Relaxed structures from a DFT study of a free-standing 0.48 nm diameter [100] nanowire of Mo3Si (Pm-3n); 6 atoms per repeat

They can include metastable forms, forms that only their symmetry keeps from distorting, and reference structures, such as a clean host or a free molecule. Many lattices were held, and may come from another functional.

A wire (4 Mo and 2 Si atoms), relaxed in PBEsol:
6
Lattice="4.8891 0 0 0 15.2 0 0 -7.6 13.1636" pbc="T F F"
Mo 0 4.489 5.391
Mo 2.445 4.991 5.893
Si 0 2.148 6.206
Mo 2.445 2.785 6.17
Mo 0 4.211 7.597
Si 2.445 4.176 8.234

A wire (4 Mo and 2 Si atoms), relaxed in r2SCAN:
6
Lattice="4.8891 0 0 0 15.2 0 0 -7.6 13.1636" pbc="T F F"
Mo 0 4.496 5.384
Mo 2.444 4.997 5.885
Si 0 2.145 6.19
Mo 2.445 2.774 6.186
Mo 0 4.196 7.608
Si 2.445 4.192 8.237
